Relaxed surfaces of Zr6C8Sc4Cl3S (P-3m1)

Miller indices refer to the conventional cell with roughly a = 6.7 Å, c = 17.0 Å. A slab's termination, or an adsorbate's site, needn't be the most stable one. Unless it was free, the lattice is the bulk crystal's, which may come from another functional.

A (0001) slab (16 C, 6 Cl, 2 S, 8 Sc and 12 Zr atoms), relaxed in RPBE:
44
Lattice="6.7468 0 0 -3.3734 5.8429 0 0 0 29.0253" pbc="T T F"
Cl 0 1.952 7.446
Cl -1.683 4.867 7.446
Cl 1.683 4.867 7.446
S 3.373 1.948 7.536
Sc 1.715 0.99 9.102
Sc 5.031 0.99 9.102
Sc 0 3.895 9.147
Sc 3.373 3.862 9.102
C 0 0 10.439
C -1.674 2.929 10.434
C 1.674 2.929 10.434
C 0 5.828 10.434
Zr 0 1.946 11.765
Zr 3.373 1.948 11.776
Zr -1.688 4.87 11.765
Zr 1.688 4.87 11.765
C 1.688 0.975 13.153
C 5.059 0.975 13.153
C 0 3.895 13.16
C 3.373 3.894 13.153
Zr 0 0 14.513
Zr 3.373 0 14.513
Zr -1.687 2.921 14.513
Zr 1.687 2.921 14.513
C 0 1.949 15.872
C 3.373 1.948 15.865
C -1.685 4.868 15.872
C 1.685 4.868 15.872
Zr 0 3.895 17.25
Zr 1.685 0.973 17.26
Zr 5.062 0.973 17.26
Zr 3.373 3.897 17.26
C 0 0 18.586
C 3.373 0.015 18.591
C 1.7 2.914 18.591
C 5.047 2.914 18.591
Sc 3.373 1.948 19.879
Sc 0 1.981 19.923
Sc -1.658 4.852 19.923
Sc 1.658 4.852 19.923
S 0 3.895 21.49
Cl 1.69 0.976 21.579
Cl 5.057 0.976 21.579
Cl 3.373 3.891 21.579

A (0001) slab with H added as an adsorbate (16 C, 6 Cl, 1 H, 2 S, 8 Sc and 12 Zr atoms), relaxed in RPBE with the first 24 atoms held:
45
Lattice="6.7468 0 0 -3.3734 5.8429 0 0 0 29.0253" pbc="T T F"
Cl 0 1.952 6.196
Cl -1.683 4.867 6.196
Cl 1.683 4.867 6.196
S 3.373 1.948 6.286
Sc 1.715 0.99 7.852
Sc 5.031 0.99 7.852
Sc 0 3.895 7.897
Sc 3.373 3.862 7.852
C 0 0 9.189
C -1.674 2.929 9.184
C 1.674 2.929 9.184
C 0 5.828 9.184
Zr 0 1.946 10.515
Zr 3.373 1.948 10.526
Zr -1.688 4.87 10.515
Zr 1.688 4.87 10.515
C 1.688 0.975 11.903
C 5.059 0.975 11.903
C 0 3.895 11.91
C 3.373 3.894 11.903
Zr 0 0 13.263
Zr 3.373 0 13.263
Zr -1.687 2.921 13.263
Zr 1.687 2.921 13.263
C 0 1.946 14.624
C 3.373 1.948 14.63
C -1.688 4.87 14.624
C 1.688 4.87 14.624
Zr 1.689 0.975 15.984
Zr 5.058 0.975 15.984
Zr 0 3.895 16.001
Zr 3.373 3.893 15.984
C 0 0 17.359
C 3.373 0.002 17.364
C 1.688 2.921 17.365
C 5.058 2.921 17.364
Sc 0 1.924 18.604
Sc 3.373 1.948 18.604
Sc -1.707 4.881 18.604
Sc 1.708 4.882 18.604
S 0 3.895 20.247
Cl 1.688 0.974 20.333
Cl 5.061 0.974 20.333
Cl 3.374 3.895 20.333
H -0.001 3.895 21.594

A (0001) slab with OH added as an adsorbate (16 C, 6 Cl, 1 H, 1 O, 2 S, 8 Sc and 12 Zr atoms), relaxed in RPBE with the first 24 atoms held:
46
Lattice="6.7468 0 0 -3.3734 5.8429 0 0 0 29.0253" pbc="T T F"
Cl 0 1.952 6.196
Cl -1.683 4.867 6.196
Cl 1.683 4.867 6.196
S 3.373 1.948 6.286
Sc 1.715 0.99 7.852
Sc 5.031 0.99 7.852
Sc 0 3.895 7.897
Sc 3.373 3.862 7.852
C 0 0 9.189
C -1.674 2.929 9.184
C 1.674 2.929 9.184
C 0 5.828 9.184
Zr 0 1.946 10.515
Zr 3.373 1.948 10.526
Zr -1.688 4.87 10.515
Zr 1.688 4.87 10.515
C 1.688 0.975 11.903
C 5.059 0.975 11.903
C 0 3.895 11.91
C 3.373 3.894 11.903
Zr 0 0 13.263
Zr 3.373 0 13.263
Zr -1.687 2.921 13.263
Zr 1.687 2.921 13.263
C 0.001 1.947 14.625
C 3.373 1.948 14.629
C -1.687 4.87 14.625
C 1.687 4.869 14.624
Zr 1.689 0.974 15.982
Zr 5.057 0.975 15.983
Zr 0 3.895 16.004
Zr 3.373 3.891 15.984
C 3.375 0.005 17.363
C 1.692 2.92 17.366
C 5.054 2.917 17.361
C 3.373 5.842 17.352
Sc 0 1.915 18.602
Sc 3.373 1.945 18.605
Sc -1.711 4.885 18.6
Sc 1.712 4.885 18.606
S 0.004 3.898 20.199
Cl 1.688 0.973 20.333
Cl 5.065 0.976 20.341
Cl 3.383 3.895 20.348
O 0.003 3.912 21.884
H -0.897 3.638 22.147
